Relaxed structures from a DFT study of a free-standing (-111) film of 5 cation layers cut from monoclinic (P21/c) HfO2; with 1 × (3 O replaced by 2 N) on each face per 44 Å² cell

They can include metastable forms, forms that only their symmetry keeps from distorting, and reference structures, such as a clean host or a free molecule. Many lattices were held, and may come from another functional. Learned potentials proposed many of the starting structures, and made any amorphous part.

A film (20 Hf, 4 N and 34 O atoms), relaxed in r2SCAN+rVV10:
58
Lattice="6.6928 0 0 3.2212 6.5086 0 0 0 28.3" pbc="T T F"
O 5.631 3.525 7.021
N 0.309 0.103 7.08
O 3.36 2.427 7.414
Hf 3.783 4.61 7.646
O 7.231 6.413 7.58
Hf 5.402 1.513 7.697
Hf 2.079 0.878 7.995
Hf 6.924 4.477 8.295
O 7.32 2.327 8.558
N 5.174 5.378 8.84
O 8.949 4.634 8.996
O 5.124 1.777 9.692
O 2.35 1.142 10.123
O 6.867 4.178 10.412
Hf 7.077 2.002 10.652
Hf 5.347 5.608 10.937
O 3.409 6.497 10.87
Hf 8.821 4.922 11.08
O 4.042 4.026 11.165
Hf 3.859 2.011 11.344
O 7.314 6.345 11.654
O 1.894 2.912 11.878
O 5.773 2.165 12.221
O 5.143 5.995 12.938
O 9.05 5.195 13.274
O 3.623 1.788 13.485
Hf 7.078 6.109 13.799
O 6.886 4.082 13.95
Hf 2.121 3.194 14.064
Hf 5.586 2.526 14.235
O 0.822 1.637 14.35
Hf 3.851 6.119 14.501
O 4.084 3.932 14.815
O 5.351 0.524 15.026
O 5.786 6.233 15.361
O 1.935 3.554 16.079
O 5.814 2.806 16.422
O 3.615 5.882 16.646
Hf 3.849 3.707 16.956
O 3.666 1.693 17.136
Hf 5.58 0.796 17.22
Hf 2.361 0.111 17.363
O 7.52 5.731 17.429
Hf 7.323 3.717 17.648
O 0.841 1.541 17.888
O 5.358 4.577 18.177
O 2.584 3.943 18.608
O 5.452 1.083 19.304
N 2.534 0.341 19.46
O 7.081 3.392 19.742
Hf 0.784 1.242 20.005
Hf 5.629 4.841 20.305
Hf 2.307 4.205 20.603
Hf 3.925 1.108 20.654
O 3.698 5.815 20.721
O 4.348 3.292 20.885
N 7.399 5.615 21.22
O 2.077 2.194 21.279

A film (20 Hf, 4 N and 34 O atoms), relaxed in r2SCAN+rVV10:
58
Lattice="6.6928 0 0 3.2212 6.5086 0 0 0 28.3" pbc="T T F"
O 5.556 3.547 7.003
O 0.383 0.061 7.063
O 3.344 2.472 7.541
N 7.233 6.4 7.532
Hf 3.761 4.585 7.668
Hf 5.279 1.537 7.75
Hf 2.139 0.828 8.033
Hf 6.897 4.495 8.272
O 7.275 2.261 8.522
N 5.117 5.351 8.872
O 8.953 4.604 9.02
O 5.088 1.826 9.724
O 2.351 1.141 10.127
O 6.86 4.191 10.418
Hf 7.063 2.018 10.639
O 0.171 0.002 10.859
Hf 5.338 5.608 10.963
Hf 8.805 4.934 11.092
O 4.027 4.042 11.221
Hf 3.838 2.025 11.379
O 7.301 6.356 11.676
O 1.876 2.912 11.886
O 5.763 2.168 12.231
O 5.126 6.017 12.954
O 9.034 5.204 13.291
O 3.609 1.798 13.51
Hf 7.065 6.119 13.818
O 6.87 4.092 13.963
Hf 2.105 3.204 14.08
Hf 5.575 2.534 14.247
O 7.5 1.647 14.37
Hf 3.835 6.127 14.518
O 4.071 3.942 14.83
O 5.337 0.532 15.042
O 5.77 6.239 15.378
O 1.92 3.561 16.095
O 5.799 2.814 16.438
O 3.599 5.889 16.663
Hf 3.834 3.715 16.97
Hf 5.565 0.804 17.236
O 3.651 1.7 17.155
Hf 2.346 0.118 17.38
O 7.505 5.737 17.444
Hf 7.308 3.724 17.665
O 0.825 1.548 17.905
O 5.342 4.583 18.193
O 2.568 3.95 18.625
O 5.437 1.084 19.322
N 2.518 0.345 19.477
O 7.065 3.394 19.758
Hf 0.768 1.246 20.023
Hf 5.613 4.844 20.322
Hf 2.29 4.21 20.62
Hf 3.909 1.111 20.671
O 3.684 5.818 20.74
O 4.333 3.294 20.902
N 7.382 5.618 21.238
O 2.061 2.198 21.297

A film (20 Hf, 4 N and 34 O atoms), relaxed in r2SCAN+rVV10:
58
Lattice="6.6928 0 0 3.2212 6.5086 0 0 0 28.3" pbc="T T F"
O 5.616 3.517 6.997
N 0.295 0.095 7.057
O 3.346 2.417 7.391
Hf 3.769 4.602 7.623
O 7.217 6.404 7.557
Hf 5.387 1.505 7.673
Hf 2.065 0.869 7.972
Hf 6.909 4.468 8.272
O 7.305 2.318 8.534
N 5.159 5.369 8.818
O 8.935 4.625 8.972
O 5.11 1.768 9.668
O 2.337 1.134 10.1
O 6.853 4.168 10.389
Hf 7.064 1.992 10.628
O 3.395 6.488 10.843
Hf 5.333 5.599 10.918
O 4.029 4.017 11.147
Hf 8.806 4.915 11.056
Hf 3.847 2.001 11.321
O 7.3 6.336 11.631
O 1.881 2.904 11.853
O 5.761 2.151 12.199
O 5.127 5.998 12.917
O 9.035 5.191 13.25
O 3.61 1.78 13.463
Hf 7.064 6.103 13.78
O 6.871 4.074 13.92
Hf 2.109 3.188 14.032
Hf 5.574 2.514 14.214
O 0.812 1.633 14.334
Hf 3.832 6.115 14.481
O 4.073 3.927 14.783
O 5.337 0.518 15.007
O 5.772 6.214 15.345
O 1.924 3.563 16.045
O 5.801 2.804 16.404
O 3.598 5.887 16.63
Hf 3.839 3.703 16.917
O 3.655 1.689 17.102
Hf 5.568 0.796 17.236
Hf 2.341 0.126 17.337
O 7.506 5.729 17.428
Hf 7.316 3.712 17.612
O 0.834 1.555 17.88
O 5.329 4.579 18.15
O 2.585 3.902 18.566
O 5.428 1.082 19.312
N 2.532 0.321 19.438
O 7.081 3.467 19.715
Hf 0.783 1.239 20.03
Hf 5.586 4.849 20.228
Hf 2.32 4.114 20.56
Hf 3.85 1.169 20.667
O 4.358 3.285 20.72
O 3.688 5.79 20.749
O 7.325 5.625 21.21
N 2.086 2.185 21.303
